Relaxed surfaces of RuO2 (P42/mnm)

Miller indices refer to the conventional cell with roughly a = 4.5 Å, c = 3.1 Å. A slab's termination, or an adsorbate's site, needn't be the most stable one. Unless it was free, the lattice is the bulk crystal's, which may come from another functional.

A (110) slab with H added as an adsorbate (HO24Ru12), relaxed in RPBE with the first 22 atoms held:
37
Lattice="6.2614 0 0 0 6.4536 0 0 0 23.3842" pbc="T T F"
O 0 0 6.03
O 3.131 0 6.03
Ru 1.565 0 7.127
Ru 4.696 0 7.127
O 1.565 2.002 7.156
O 4.696 2.002 7.156
O 1.565 4.452 7.156
O 4.696 4.452 7.156
Ru 0 3.227 7.312
Ru 3.131 3.227 7.312
O 0 0 8.476
O 3.131 0 8.476
O 0 3.227 9.201
O 3.131 3.227 9.201
Ru 0 0 10.442
Ru 3.131 0 10.442
O 1.565 1.25 10.442
O 4.696 1.25 10.442
Ru 1.565 3.227 10.442
Ru 4.696 3.227 10.442
O 1.565 5.204 10.442
O 4.696 5.204 10.442
O 0 3.225 11.683
O 3.131 3.223 11.689
O 0 0.019 12.412
O 3.131 0.022 12.435
Ru 3.131 3.25 13.585
Ru 0 3.257 13.57
Ru 1.568 0.019 13.724
Ru 4.693 0.019 13.724
O 1.559 4.483 13.713
O 4.702 4.483 13.713
O 1.549 2.015 13.762
O 4.713 2.015 13.762
O 3.131 0.005 14.799
O 0 6.381 15.14
H 0 0.684 15.751

A (110) slab with H added as an adsorbate (HO24Ru12), relaxed in RPBE with the first 22 atoms held:
37
Lattice="6.2614 0 0 0 6.4536 0 0 0 23.3842" pbc="T T F"
O 0 0 6.03
O 3.131 0 6.03
Ru 1.565 0 7.127
Ru 4.696 0 7.127
O 1.565 2.002 7.156
O 4.696 2.002 7.156
O 1.565 4.452 7.156
O 4.696 4.452 7.156
Ru 0 3.227 7.312
Ru 3.131 3.227 7.312
O 0 0 8.476
O 3.131 0 8.476
O 0 3.227 9.201
O 3.131 3.227 9.201
Ru 0 0 10.442
Ru 3.131 0 10.442
O 1.565 1.25 10.442
O 4.696 1.25 10.442
Ru 1.565 3.227 10.442
Ru 4.696 3.227 10.442
O 1.565 5.204 10.442
O 4.696 5.204 10.442
O 0 3.227 11.682
O 3.131 3.227 11.684
O -0.001 0 12.413
O 3.132 0 12.446
Ru 0 3.227 13.569
Ru 3.131 3.227 13.577
Ru 1.587 0 13.723
Ru 4.675 0 13.725
O 1.56 1.991 13.726
O 4.702 1.991 13.727
O 1.56 4.462 13.726
O 4.702 4.462 13.727
O 3.13 0 14.839
O 0.002 0 15.051
H 0.005 0 16.019
